Relaxed structures: amorphous SiO2/HfO2 with an oxide layer of 75% Tl and 25% Sn

Each slab has the added oxide between SiO2 below and HfO2 above. Learned potentials melted, quenched and relaxed it. DFT then relaxed only its middle, for up to 12 steps.

A slab (Hf24O103Si24Sn2Tl6), relaxed in r2SCAN:
159
Lattice="10.5 0 0 0 10.5 0 0 0 29" pbc="T T F"
O 3.533 9.895 5.114
O 1.272 0.677 5.203
O 3.287 2.171 5.17
O 3.229 7.18 5.464
O 9.991 2.781 5.557
Si 2.821 0.724 5.717
O 2.45 4.68 5.681
O 9.232 0.253 5.906
O 5.011 3.895 5.858
Si 0.002 1.269 5.964
O 7.404 2.807 6.014
Si 3.462 3.5 6.077
Si 3.416 8.642 6.145
Si 2.376 6.126 6.375
Si 8.826 3.444 6.485
O 0.836 6.633 6.537
O 8.62 5.064 6.584
Si 6.089 3.212 6.861
O 1.993 8.897 6.941
O 7.237 9.408 7.032
O 4.726 8.61 7.078
Si 8.752 9.887 7.206
O 3.221 0.674 7.324
O 6.768 6.92 7.278
O 9.786 8.64 7.378
O 0.48 1.343 7.524
Si 0.744 7.982 7.467
O 5.498 1.942 7.684
O 3.233 3.182 7.676
Si 7.53 5.58 7.7
Si 6.188 8.374 7.696
O 6.457 4.384 7.913
O 3.021 6.167 7.89
O 9.069 2.975 8.027
Si 3.953 1.817 8.225
O 8.807 0.345 8.525
Si 9.789 1.639 8.584
O 1.146 7.594 9.003
O 8.339 5.84 9.078
Si 2.627 6.956 9.275
O 6.188 8.267 9.274
O 3.612 8.188 9.677
O 3.7 1.507 9.783
O 10.015 1.878 10.173
O 8.737 8.309 10.154
Si 5.051 8.497 10.348
Si 8.655 6.761 10.384
O 2.654 6 10.56
O 5.252 10.055 10.688
Si 4.224 0.699 11.092
O 10.049 6.237 11.098
Tl 10.484 9.34 11.146
O 7.538 6.325 11.526
O 7.727 2.272 11.714
Si 9.377 2.286 11.652
O 5.299 7.61 11.656
O 3.035 10.438 11.915
O 5.038 1.771 11.972
O 9.94 3.777 11.971
Si 2.684 6.178 12.175
Si 10.273 5.309 12.403
Si 6.622 7.166 12.521
O 2.633 7.761 12.639
O 10.028 1.319 12.746
Si 6.431 2.194 12.696
O 3.935 5.285 12.701
O 1.389 5.392 12.742
Tl 1.773 2.291 12.967
O 7.308 8.496 13.169
Si 2.928 9.314 13.178
O 6.081 3.66 13.294
Si 5.153 4.921 13.7
O 9.527 5.703 13.75
O 6.093 6.239 13.754
O 6.706 1.103 13.883
O 4.4 9.303 13.873
O 1.836 9.856 14.197
Sn 6.251 9.73 14.254
Tl 9.957 0.348 15.005
Tl 10.384 7.526 14.996
O 4.524 4.557 15.15
Tl 9.598 3.808 15.464
Tl 3.304 1.06 15.668
O 1.111 2.113 16.149
O 6.501 9.297 16.095
O 1.505 5.829 16.199
Sn 3.388 5.367 16.488
O 4.64 6.554 17.495
O 2.587 4.148 17.904
O 2.401 0.327 18.024
O 10.399 0.345 18.017
O 5.163 0.626 17.971
O 7.677 0.614 18.044
O 5.159 3.869 18.011
O 10.475 4.005 18.023
O 10.25 7.539 17.972
Hf 1.034 2.12 18.105
O 7.649 3.978 18.063
O 7.301 7.42 18.114
O 2.274 7.538 18.134
Hf 6.47 9.433 18.053
Hf 0.98 5.805 18.306
Hf 6.322 5.603 18.413
Hf 6.347 2.238 18.491
Hf 1.034 9.186 18.506
O 4.846 9.013 19.271
Hf 3.76 0.424 19.49
Hf 3.7 7.362 19.518
Hf 8.855 7.484 19.529
Hf 9.023 0.465 19.571
Hf 3.758 3.905 19.584
Hf 9.054 3.968 19.557
O 10.105 2.199 19.703
O 2.385 2.241 19.84
O 10.049 5.777 19.78
O 4.913 2.189 19.915
O 4.917 5.696 19.877
O 10.122 9.178 19.925
O 7.593 9.273 19.921
O 2.312 5.67 19.962
O 7.581 5.699 20.033
O 2.397 9.229 20.049
O 7.611 2.235 20.057
O 3.491 0.464 21.662
O 8.743 0.454 21.677
O 3.492 3.961 21.663
O 8.745 3.956 21.679
O 3.493 7.463 21.659
O 8.744 7.458 21.68
O 0.964 0.458 21.858
O 6.217 0.467 21.869
O 0.967 3.961 21.861
O 6.218 3.964 21.868
O 0.964 7.461 21.856
O 6.221 7.466 21.868
Hf 2.084 2.21 22.144
Hf 2.083 5.713 22.143
Hf 2.083 9.211 22.141
Hf 7.335 2.214 22.163
Hf 7.335 5.714 22.164
Hf 7.335 9.216 22.162
Hf 4.745 7.465 23.248
Hf 4.743 0.466 23.251
Hf 10.002 0.456 23.256
Hf 4.745 3.965 23.251
Hf 10.004 3.957 23.258
Hf 10.003 7.458 23.258
O 3.454 2.217 23.619
O 8.712 2.208 23.632
O 3.452 5.718 23.618
O 8.707 5.706 23.637
O 3.452 9.215 23.615
O 8.708 9.214 23.635
O 0.654 2.207 23.676
O 5.895 2.217 23.686
O 0.65 5.712 23.676
O 5.892 5.715 23.681
O 0.652 9.205 23.676
O 5.892 9.217 23.682

A slab (Hf24O103Si24Sn2Tl6), relaxed in r2SCAN:
159
Lattice="10.5 0 0 0 10.5 0 0 0 29" pbc="T T F"
O 6.418 1.572 5.184
O 6.151 4.342 5.21
O 4.098 6.416 5.186
O 1.29 6.825 5.23
O 9.166 7.465 5.33
O 8.534 3.008 5.357
O 7.341 9.453 5.491
O 4.811 10.078 5.75
O 0.769 2.7 5.756
Si 6.956 3.012 5.754
O 10.021 4.987 5.819
Si 5.498 5.743 5.818
O 6.619 6.899 5.762
Si 6.309 0.128 5.944
Si 2.75 7.057 5.925
Si 10.364 6.546 5.96
Si 7.791 7.989 6.044
O 2.642 0.963 6.214
Si 9.867 3.431 6.165
O 2.774 8.665 6.155
Si 3.431 10.082 6.578
Si 2.055 2.389 6.713
O 3.116 3.634 6.733
O 5.06 5.32 7.324
O 2.64 6.227 7.318
O 6.863 2.955 7.387
O 6.517 0.387 7.529
O 10.346 6.828 7.571
O 9.66 3.035 7.74
Si 3.524 4.917 7.677
O 8.091 8.083 7.652
O 3.594 10.123 8.185
O 1.585 2.335 8.271
Si 6.589 1.735 8.414
Si 9.029 7.041 8.491
O 8.13 5.674 8.665
O 5.081 2.151 8.933
Si 0.213 2.82 8.96
O 3.588 4.423 9.212
O 7.542 1.558 9.694
Si 4.744 3.46 9.829
O 0.416 4.184 9.829
O 5.972 6.804 9.834
Si 3.466 9.891 9.769
Si 7.018 5.57 9.866
O 10.34 1.647 10.004
O 6.171 4.213 9.958
O 9.371 7.451 10.003
O 4.082 8.439 10.089
O 1.894 9.914 10.17
O 4.221 0.412 10.755
Si 5.124 7.583 10.969
Si 7.59 1.116 11.259
O 4.239 2.967 11.29
O 7.828 5.713 11.252
O 7.962 10.046 11.333
Si 0.738 4.475 11.413
Si 9.131 6.692 11.442
Si 10.35 1.679 11.623
O 2.167 5.128 11.716
O 0.719 8.026 11.667
Si 1.4 9.52 11.665
Si 4.59 1.476 11.924
O 6.227 1.454 12.035
O 10.206 5.604 11.958
O 4.253 6.66 11.971
O 6.095 8.426 11.951
O 8.799 1.857 12.059
O 0.633 3.006 12.147
O 0.509 0.298 12.201
Sn 2.32 7.015 12.407
O 8.662 7.791 12.533
Si 7.538 8.954 12.454
O 2.658 9.107 12.639
O 3.922 1.309 13.346
Tl 4.322 4.574 13.571
O 7.423 9.634 13.918
O 2.281 6.498 14.27
Tl 4.398 9.57 14.489
Tl 2.18 2.058 15.037
Tl 0.685 9.195 14.954
O 10.406 5.043 15.163
O 7.643 6.984 15.358
Sn 7.795 8.899 15.719
Tl 7.287 1.814 15.87
Hf 1.479 5.953 16.004
Hf 8.861 5.651 16.191
O 2.584 10.404 16.166
O 9.197 10.169 16.31
O 8.519 3.741 16.749
O 3.104 5.018 16.681
O 10.223 7.116 16.665
O 2.485 7.561 16.851
O 6.491 9.346 17.072
Tl 4.296 2.931 17.829
Hf 4.013 6.501 17.804
Hf 2.631 9.432 17.832
O 5.61 5.258 17.992
O 0.437 1.793 18.081
O 0.476 4.969 18.062
O 0.643 9.069 18.224
Hf 9.735 0.076 18.334
O 8.315 6.096 18.29
O 4.426 8.51 18.328
Hf 9.65 3.374 18.363
O 8.267 1.486 18.515
Hf 9.824 7.459 18.621
O 8.474 8.943 18.879
Hf 6.325 8.961 19.051
O 2.805 0.405 19.156
O 2.996 6.278 19.37
O 2.62 3.398 19.482
Hf 6.775 5.286 19.545
O 8.159 3.743 19.659
Hf 1.598 1.713 19.897
Hf 1.535 5.085 19.855
O 6.116 0.202 19.989
O 6.128 7.139 20.007
O 10.474 0.334 20.198
Hf 7.195 1.997 20.151
O 0.173 3.443 20.231
O 5.75 3.434 20.15
O 0.211 6.754 20.181
O 3.644 1.778 21.803
O 8.894 1.778 21.806
O 3.644 5.28 21.803
O 8.894 5.279 21.805
O 3.645 8.778 21.802
O 8.894 8.776 21.805
O 0.921 1.775 22.005
O 6.173 1.777 22.001
O 0.922 5.275 22.003
O 6.173 5.276 22
O 0.922 8.775 22.002
O 6.172 8.778 21.999
Hf 5.061 0.028 22.287
Hf 10.311 0.023 22.29
Hf 5.061 3.528 22.286
Hf 10.31 3.524 22.291
Hf 5.06 7.027 22.285
Hf 10.31 7.024 22.29
Hf 2.397 1.775 23.39
Hf 7.646 1.776 23.39
Hf 2.397 5.274 23.39
Hf 7.647 5.276 23.39
Hf 2.398 8.774 23.389
Hf 7.646 8.776 23.389
O 1.252 0.024 23.815
O 3.694 0.026 23.759
O 6.501 0.028 23.812
O 8.943 0.025 23.763
O 1.252 3.525 23.818
O 3.693 3.527 23.758
O 6.501 3.528 23.814
O 8.942 3.528 23.764
O 1.254 7.025 23.815
O 3.694 7.027 23.761
O 6.502 7.027 23.812
O 8.943 7.027 23.765

A slab (Hf24O103Si24Sn2Tl6), relaxed in r2SCAN:
159
Lattice="10.5 0 0 0 10.5 0 0 0 29" pbc="T T F"
O 2.559 4.74 5.246
O 5.259 4.156 5.316
O 4.433 6.752 5.26
O 10.474 4.151 5.583
Si 4.066 5.213 5.694
O 2.59 8.597 5.693
O 5.955 1.586 5.801
O 5.133 9.379 5.756
O 7.864 3.404 5.994
O 10.284 9.016 5.971
Si 4.122 8.143 6.099
Si 6.244 3.152 6.18
Si 1.242 4.993 6.198
O 0.971 6.608 6.229
O 7.634 10.082 6.257
Si 6.064 0.06 6.414
Si 1.165 8.214 6.4
Si 9.262 3.897 6.658
Si 8.955 9.348 6.896
O 3.843 5.244 7.293
O 9.126 5.378 7.3
O 8.441 7.936 7.47
O 5.896 3.523 7.726
O 1.379 4.453 7.749
O 4.256 7.725 7.697
O 5.434 0.229 7.914
O 9.848 2.943 7.872
O 1.408 8.662 7.933
O 6.817 6.023 8.074
Si 8.358 6.497 8.15
O 9.446 10.3 8.11
Si 3.867 6.323 8.487
Si 0.545 3.571 8.847
Si 6.134 4.733 8.787
O 4.182 1.746 9.35
Si 1.689 7.953 9.348
O 2.62 6.63 9.37
Si 5.551 0.656 9.532
O 1.649 2.667 9.529
O 4.857 5.475 9.49
O 7.099 10.105 9.602
Si 8.716 10.242 9.629
O 8.582 6.435 9.712
O 7.168 4.172 9.891
O 0.408 7.235 9.932
O 10.451 4.578 10.047
Si 3.002 2.237 10.305
O 2.345 9.022 10.304
O 9.286 1.04 10.423
O 6.385 1.769 10.463
Si 9.96 6.067 10.457
O 9.251 9.007 10.592
O 4.7 10.122 10.629
Tl 6.07 7.929 10.698
Si 6.978 3.11 11.099
O 2.436 0.992 11.15
Si 3.162 10.075 11.21
O 3.507 3.29 11.437
O 8.367 2.861 11.944
Si 9.129 1.41 12.004
O 9.577 6.608 11.955
Si 9.244 8.232 12.034
O 5.993 3.869 12.139
O 7.7 8.412 12.604
O 0.07 1.386 12.749
Si 4.553 3.357 12.705
O 2.802 9.666 12.753
O 8.148 0.419 12.857
O 10.278 8.835 13.138
O 4.858 1.906 13.383
Si 7.375 9.71 13.603
Sn 1.023 10.318 13.588
O 3.986 4.348 13.826
O 5.821 10.097 13.819
Tl 1.959 5.782 14.057
Si 5.361 0.983 14.646
Tl 5.716 5.782 14.833
Tl 2.32 2.591 14.887
O 7.905 9.178 15
Tl 8.518 3.217 15.066
O 0.17 0.095 15.422
O 6.708 1.442 15.442
Tl 2.664 8.632 15.392
O 4.03 0.904 15.587
O 3.705 6.628 15.678
O 0.239 7.334 15.752
Sn 9.542 8.886 15.871
O 1.981 2.274 17.278
O 9.034 2.252 17.286
O 1.879 5.043 17.38
O 8.776 7.66 17.384
O 9.128 10.203 17.41
O 5.435 2.32 17.513
O 5.587 5.062 17.486
O 8.965 5.108 17.458
O 5.606 7.549 17.505
O 2.015 10.265 17.541
O 5.522 10.315 17.533
Hf 7.135 1.184 17.609
O 2.066 7.53 17.601
Hf 0.289 1.067 17.738
Hf 3.773 1.078 17.743
Hf 0.3 6.402 17.699
Hf 3.818 6.415 17.727
Hf 7.227 6.373 17.952
Hf 1.975 3.736 18.932
Hf 9.024 3.694 18.946
Hf 5.453 3.697 18.995
Hf 5.528 8.974 19.015
O 0.259 2.562 19.129
O 7.277 2.608 19.105
O 0.178 7.849 19.137
Hf 2.043 8.941 19.057
Hf 8.948 8.979 19.084
O 3.663 2.582 19.187
O 3.824 7.849 19.249
O 0.242 5.11 19.424
O 3.724 5.102 19.386
O 7.27 7.8 19.41
O 0.216 10.397 19.436
O 7.325 10.399 19.377
O 7.267 5.093 19.494
O 3.77 10.364 19.455
O 2.003 3.977 21.123
O 5.504 3.978 21.124
O 9.005 3.977 21.122
O 2.005 9.226 21.125
O 5.503 9.227 21.125
O 9.006 9.227 21.125
O 2.004 1.252 21.317
O 5.504 1.253 21.319
O 9.002 1.253 21.317
O 2.003 6.504 21.315
O 5.504 6.504 21.318
O 9.004 6.503 21.317
Hf 0.252 0.138 21.607
Hf 3.753 0.137 21.608
Hf 7.253 0.138 21.608
Hf 0.253 5.388 21.605
Hf 3.753 5.389 21.606
Hf 7.253 5.389 21.606
Hf 2.004 2.723 22.706
Hf 5.504 2.724 22.707
Hf 9.004 2.724 22.706
Hf 2.004 7.973 22.707
Hf 5.505 7.974 22.708
Hf 9.005 7.973 22.708
O 0.253 1.576 23.13
O 3.754 1.577 23.133
O 7.253 1.576 23.135
O 0.253 4.018 23.08
O 3.753 4.018 23.08
O 7.255 4.017 23.079
O 0.254 6.825 23.131
O 3.753 6.826 23.132
O 7.254 6.825 23.134
O 0.254 9.268 23.082
O 3.754 9.267 23.083
O 7.253 9.266 23.082

A slab (Hf24O103Si24Sn2Tl6), relaxed in r2SCAN:
159
Lattice="10.5 0 0 0 10.5 0 0 0 29" pbc="T T F"
O 8.712 0.802 5.19
O 0.924 1.578 5.304
O 3.072 6.178 5.345
O 3.571 0.845 5.357
O 9.361 3.34 5.432
O 2.744 3.464 5.445
O 8.337 8.736 5.631
O 6.132 10.405 5.588
Si 9.87 1.815 5.769
O 0.664 5.128 5.753
O 8.807 6.131 5.841
O 4.128 8.732 5.815
Si 2.43 1.911 5.873
Si 7.721 10.218 5.933
Si 2.249 4.91 5.994
Si 4.583 10.281 6.114
Si 9.651 4.77 6.175
Si 3.612 7.319 6.402
Si 8.448 7.494 6.671
O 4.711 6.505 7.28
O 9.931 1.533 7.373
O 7.008 7.413 7.365
O 2.352 7.602 7.411
O 2.51 1.845 7.501
O 7.852 10.403 7.546
O 2.392 4.998 7.619
O 4.439 0.126 7.717
O 9.295 4.494 7.748
O 9.434 7.773 7.949
O 7.606 2.42 8.042
O 6.715 4.896 8.13
Si 6.062 6.389 8.14
Si 8.604 1.15 8.226
Si 3.667 1.329 8.519
Si 7.96 3.932 8.5
Si 2.115 6.365 8.45
O 4.771 2.489 8.895
O 0.588 6.049 8.855
Si 10.092 7.214 9.323
O 5.892 6.734 9.727
O 8.758 0.741 9.759
O 2.902 6.876 9.756
O 2.75 1.16 9.866
O 8.534 3.78 10.011
Si 4.668 3.263 10.336
O 8.901 6.65 10.251
O 0.572 8.074 10.314
O 3.339 4.224 10.485
O 0.63 2.976 10.564
O 5.931 4.24 10.566
Si 1.536 1.6 10.867
O 0.483 0.397 10.974
Si 2.033 7.61 10.976
Si 9.644 3.432 11.128
Si 5.921 5.792 11.052
Si 9.405 0.611 11.227
O 4.641 2.289 11.646
O 2.751 8.804 11.669
Si 3.181 5.177 11.829
Si 8.798 6.205 11.806
O 1.941 6.207 11.93
O 9.171 2.082 11.956
O 4.59 6.032 11.96
O 7.19 6.027 12.028
O 8.789 9.88 12.049
O 9.6 4.785 12.063
O 2.159 1.794 12.354
O 9.321 7.354 12.808
Si 3.545 2.463 12.857
Tl 4.643 8.982 12.855
O 3.202 4.075 13.05
Si 9.278 8.927 13.299
O 0.228 9.454 13.776
O 4.083 1.817 14.198
O 8.163 9.075 14.472
Tl 6.679 2.603 14.91
Tl 0.341 2.613 14.97
O 3.088 9.18 15.024
Tl 3.646 5.721 15.508
Tl 7.984 5.768 15.544
Sn 1.152 9.539 15.548
Sn 3.796 0.436 15.739
O 1.882 0.945 15.832
O 5.643 0.851 16.119
O 9.895 0.562 16.186
O 5.879 4.649 16.213
O 10.212 8.192 16.218
Hf 8.636 9.6 16.343
Tl 5.559 7.871 17.2
O 1.472 9.478 17.661
O 7.144 9.946 17.665
O 4.122 9.973 17.72
O 4.21 2.515 17.935
O 1.453 6.038 17.923
O 6.785 2.528 17.957
O 1.46 2.711 17.975
O 9.514 2.717 17.98
O 4.212 5.859 17.956
O 9.383 6.046 17.97
Hf 5.434 4.171 18.102
Hf 0.286 0.958 18.218
O 9.545 9.546 18.25
Hf 5.643 0.882 18.266
Hf 0.279 7.752 18.266
Hf 0.339 4.37 18.473
O 7.019 4.575 19.332
O 7.075 7.796 19.276
Hf 2.995 9.548 19.42
Hf 2.906 2.584 19.51
Hf 8.156 2.618 19.47
Hf 2.977 6.147 19.495
O 1.792 0.766 19.57
Hf 8.177 6.18 19.587
O 1.757 7.891 19.633
Hf 8.056 9.554 19.577
O 7.027 0.812 19.816
O 9.578 0.974 19.901
O 1.772 4.373 19.852
O 4.221 7.892 19.935
O 4.317 0.825 19.953
O 4.295 4.253 19.956
O 9.516 4.348 20.014
O 9.578 7.78 20.003
O 3.142 2.589 21.625
O 8.397 2.607 21.624
O 3.148 6.078 21.631
O 8.4 6.107 21.623
O 3.141 9.602 21.634
O 8.394 9.596 21.632
O 0.419 2.6 21.826
O 5.671 2.598 21.812
O 0.427 6.101 21.823
O 5.673 6.095 21.814
O 0.42 9.598 21.839
O 5.666 9.599 21.828
Hf 4.55 0.85 22.114
Hf 9.807 0.85 22.117
Hf 4.551 4.345 22.108
Hf 9.807 4.353 22.11
Hf 4.558 7.844 22.112
Hf 9.807 7.848 22.122
Hf 1.891 2.596 23.213
Hf 7.135 2.603 23.205
Hf 1.89 6.092 23.215
Hf 7.141 6.098 23.205
Hf 1.892 9.596 23.222
Hf 7.138 9.6 23.213
O 3.181 0.849 23.591
O 0.74 0.851 23.647
O 5.988 0.855 23.638
O 8.427 0.857 23.579
O 3.18 4.336 23.585
O 5.986 4.349 23.634
O 0.737 4.351 23.643
O 8.427 4.357 23.575
O 3.182 7.84 23.579
O 5.991 7.846 23.636
O 8.43 7.849 23.588
O 0.742 7.843 23.652

A slab (Hf24O103Si24Sn2Tl6), relaxed in r2SCAN:
159
Lattice="10.5 0 0 0 10.5 0 0 0 29" pbc="T T F"
O 4.519 5.859 5.084
O 6.736 7.377 5.223
O 4.384 8.617 5.186
O 4.951 3.143 5.419
O 5.227 0.574 5.621
O 8.844 5.83 5.561
Si 5.155 7.275 5.607
O 8.979 3.137 5.76
O 2.621 10.382 5.873
O 0.638 4.596 6.018
Si 4.517 4.554 6.075
Si 4.161 9.939 6.092
Si 8.043 7.101 6.158
O 9.036 8.365 6.22
O 8.569 0.456 6.267
O 1.422 2.11 6.328
Si 9.541 4.578 6.277
Si 5.426 1.963 6.436
Si 8.461 1.982 6.782
O 3.075 4.313 6.769
Si 1.598 0.597 6.909
Si 1.624 3.633 6.882
O 6.899 2.22 7.001
Si 9.264 9.726 7.056
O 0.322 10.137 7.101
O 5.689 4.797 7.182
O 5.017 7.252 7.234
O 7.51 6.721 7.656
O 4.37 9.854 7.732
O 4.508 1.939 7.79
O 9.303 4.631 7.911
Si 6.006 6.187 7.954
O 9.339 2.092 8.164
O 2.257 0.732 8.387
O 1.1 3.578 8.435
O 8.564 9.489 8.524
Si 3.866 0.668 8.573
Si 10.008 3.449 8.796
O 5.834 6.076 9.543
Tl 6.498 2.853 9.924
O 4.417 0.648 10.089
Si 8.259 9.534 10.107
O 9.73 3.419 10.353
O 8.711 8.063 10.546
O 6.666 9.774 10.463
O 9.212 0.176 10.732
Si 6.012 5.746 11.164
Si 5.268 10.233 11.188
O 5.465 4.278 11.446
Sn 9.46 1.889 11.583
Tl 2.798 3.638 11.568
O 7.605 5.943 11.558
O 4.22 9.082 11.608
O 10.311 6.335 11.785
Si 8.821 7.008 11.751
O 5.146 6.777 12.043
O 7.677 2.398 12.2
O 2.458 6.972 12.163
O 5.655 0.719 12.441
Si 3.919 7.715 12.534
O 0.476 2.187 12.676
Si 1.085 6.337 12.849
O 8.67 7.888 13.108
Si 6.922 1.399 13.261
O 1.321 4.827 13.374
O 8.024 0.237 13.598
O 0.602 7.405 14.023
O 3.955 8.075 14.072
Tl 2.262 9.949 14.172
Si 9.602 7.944 14.439
O 6.657 2.221 14.61
Hf 0.497 3.036 14.551
Tl 5.354 4.43 14.784
Si 8.782 0.282 15.075
O 9.678 1.611 15.136
O 9.773 9.458 15.055
O 2.09 2.189 15.176
O 8.901 7.056 15.527
Tl 6.037 7.791 15.64
O 4.495 2.063 15.847
O 10.371 4.407 15.788
O 7.608 0.074 16.203
Tl 2.322 6.225 16.317
Si 3.03 1.653 16.418
O 2.997 0.023 16.576
Sn 6.312 1.676 16.641
O 7.216 5.08 16.581
Hf 9.223 5.572 16.824
O 2.458 2.346 17.755
O 7.862 2.478 17.755
O 5.533 0.324 17.991
O 10.474 6.793 17.978
O 5.41 2.902 18.1
O 1.976 8.178 18.088
O 5.165 8.326 18.105
O 8.467 8.088 18.257
Hf 10.463 9.002 18.331
Hf 6.788 4.412 18.448
O 4.834 5.335 18.449
O 2.142 5.072 18.506
Hf 3.439 9.596 18.451
Hf 7.153 9.605 18.65
O 9.079 0.058 18.682
O 8.803 4.864 18.664
O 1.309 0.02 18.841
Si 3.528 4.733 19.245
Hf 1.827 1.774 19.568
Hf 8.641 1.886 19.573
Hf 5.339 1.721 19.739
Hf 1.576 6.724 19.746
O 3.618 0.661 19.791
O 6.906 5.976 19.811
Hf 8.91 6.615 19.789
Hf 5.189 7.106 19.759
O 7.021 0.628 20.024
O 0.004 2.554 19.957
O 3.572 3.3 20.065
O 10.496 8.327 20.14
O 6.993 3.174 20.191
O 3.542 8.46 20.169
O 6.769 8.498 20.221
O 0.06 5.733 20.438
O 3.475 5.913 20.381
O 1.748 2.02 21.846
O 5.241 2.018 21.848
O 8.735 2.018 21.848
O 1.745 7.276 21.821
O 5.238 7.272 21.826
O 8.737 7.273 21.822
O 1.745 4.547 22.031
O 5.24 4.545 22.042
O 8.741 4.544 22.037
O 1.747 9.803 22.02
O 5.25 9.801 22.023
O 8.745 9.802 22.02
Hf 3.492 3.429 22.334
Hf 6.99 3.43 22.335
Hf 10.493 3.432 22.329
Hf 3.497 8.684 22.301
Hf 6.995 8.683 22.304
Hf 10.496 8.687 22.3
Hf 1.748 0.763 23.424
Hf 5.248 0.762 23.427
Hf 8.745 0.762 23.425
Hf 1.744 6.025 23.41
Hf 5.241 6.025 23.417
Hf 8.742 6.024 23.412
O 3.494 2.057 23.808
O 6.99 2.059 23.809
O 10.495 2.058 23.799
O 10.495 4.877 23.846
O 3.49 7.316 23.779
O 6.99 7.317 23.78
O 10.492 7.317 23.771
O 3.498 10.113 23.838
O 6.999 10.114 23.843
O 10.497 10.114 23.838
O 3.489 4.874 23.854
O 6.993 4.877 23.852

A slab (Hf24O103Si24Sn2Tl6), relaxed in r2SCAN:
159
Lattice="10.5 0 0 0 10.5 0 0 0 29" pbc="T T F"
O 10.41 6.859 5.148
O 7.79 6.24 5.157
O 4.939 6.402 5.209
O 6.233 4.165 5.383
O 9.533 4.225 5.488
O 2.525 7.428 5.532
O 0.733 9.463 5.519
O 2.498 0.951 5.698
Si 6.339 5.727 5.713
Si 9.263 5.832 5.74
O 10.414 1.648 5.804
O 7.831 2.153 5.779
O 5.089 1.95 5.941
Si 0.988 7.881 5.868
Si 1.001 0.464 6.146
Si 9.294 2.764 6.214
Si 6.422 2.822 6.25
Si 3.802 6.824 6.325
Si 3.625 1.691 6.609
O 2.949 3.075 7.096
O 6.349 5.993 7.319
O 4.55 7.909 7.29
O 3.467 5.588 7.358
O 9.305 6.053 7.364
O 0.857 7.606 7.47
O 1.061 4.887 7.707
O 0.977 0.293 7.751
O 3.947 0.714 7.843
O 9.174 3.035 7.837
O 6.599 3.22 7.837
O 7.126 8.416 7.794
Si 2.572 4.368 7.97
Si 5.906 7.375 8.025
Si 0.24 6.236 8.1
O 9.079 9.995 8.483
O 6.504 0.295 8.588
Si 7.905 3.385 8.814
Si 7.565 9.588 8.813
Si 4.961 0.516 9.044
Si 0.06 10.418 9.034
O 2.911 4.123 9.524
O 8.048 4.817 9.618
O 5.667 7.169 9.594
O 0.269 6.349 9.686
O 0.775 9.212 9.865
O 4.434 9.731 9.885
O 4.83 1.798 10.014
O 7.721 2.336 10.04
O 10.393 1.128 10.094
O 7.419 8.988 10.341
Si 6.424 7.799 10.864
Si 3.158 4.477 11.097
Si 8.119 5.227 11.203
Si 0.486 6.067 11.264
O 4.348 5.473 11.405
Si 1.06 8.977 11.445
Si 4.126 9.483 11.453
Si 4.648 1.867 11.613
O 1.74 5.12 11.615
O 7.269 6.588 11.553
Si 10.335 1.196 11.738
Si 7.583 2.406 11.657
O 2.664 8.894 11.725
O 9.612 5.41 11.76
O 3.58 3.056 11.912
O 5.326 8.446 11.916
O 0.575 7.528 11.958
O 7.57 3.985 12.086
O 4.109 0.437 12.205
O 8.761 1.448 12.214
O 6.138 1.953 12.244
O 0.304 10.171 12.244
O 0.758 2.317 12.328
Tl 5.17 5.751 13.396
Tl 2.001 2.11 14.149
O 3.961 4.133 15.37
O 0.6 4.704 15.43
Tl 1.868 9.266 15.549
O 7.488 5.235 15.826
Tl 9.194 9.741 15.786
Tl 5.853 10.284 15.805
Sn 5.496 5.166 16.341
O 10.291 7.257 16.341
O 4.008 9.058 16.256
Hf 2.323 4.905 16.359
Sn 9.45 5.414 16.381
O 3.794 6.371 16.54
Tl 7.482 2.421 17.274
O 9.655 3.849 17.729
O 2.219 3.529 17.839
O 5.164 3.875 17.854
Hf 4.089 7.952 17.913
O 5.303 1.044 18.015
O 9.538 0.998 17.965
O 1.627 5.983 17.97
O 5.861 6.38 18.041
O 5.947 8.929 18.032
O 2.049 8.623 18.055
O 9.02 8.846 18.129
O 2.143 1.057 18.207
O 8.964 6.257 18.273
Hf 0.299 7.594 18.413
Hf 0.457 2.311 18.484
Hf 3.856 2.305 18.537
Hf 7.423 7.69 18.708
O 7.353 3.9 19.533
O 3.955 9.144 19.638
Hf 5.72 10.351 19.649
Hf 9.09 4.812 19.707
Hf 2.144 5.018 19.706
Hf 5.598 4.97 19.652
Hf 2.143 10.099 19.662
Hf 9.105 10.346 19.654
O 0.348 9.118 19.846
O 0.425 3.769 19.918
O 3.818 6.331 19.911
O 3.835 3.768 19.968
O 7.403 1.062 20.072
O 0.381 6.374 20.12
O 7.397 9.073 20.105
O 0.353 1.136 20.153
O 3.891 1.105 20.172
O 7.301 6.338 20.205
O 2.116 5.215 21.783
O 5.614 5.214 21.783
O 9.115 5.214 21.784
O 2.113 10.464 21.784
O 5.615 10.464 21.786
O 9.115 10.464 21.786
O 2.116 2.49 21.979
O 5.617 2.489 21.979
O 9.115 2.488 21.983
O 2.118 7.74 21.976
O 5.614 7.739 21.98
O 9.116 7.738 21.983
Hf 0.366 1.375 22.271
Hf 3.865 1.376 22.268
Hf 7.365 1.375 22.273
Hf 0.367 6.626 22.267
Hf 3.866 6.625 22.268
Hf 7.364 6.626 22.268
Hf 2.117 3.962 23.366
Hf 5.616 3.96 23.366
Hf 9.115 3.961 23.368
Hf 2.117 9.21 23.366
Hf 5.615 9.21 23.369
Hf 9.117 9.21 23.369
O 0.366 0 23.741
O 3.862 0.003 23.738
O 7.365 0.003 23.744
O 0.366 5.252 23.737
O 3.865 5.253 23.739
O 7.362 5.252 23.738
O 0.366 2.813 23.793
O 3.867 2.813 23.793
O 7.365 2.813 23.797
O 0.369 8.06 23.792
O 3.866 8.062 23.795
O 7.364 8.063 23.793
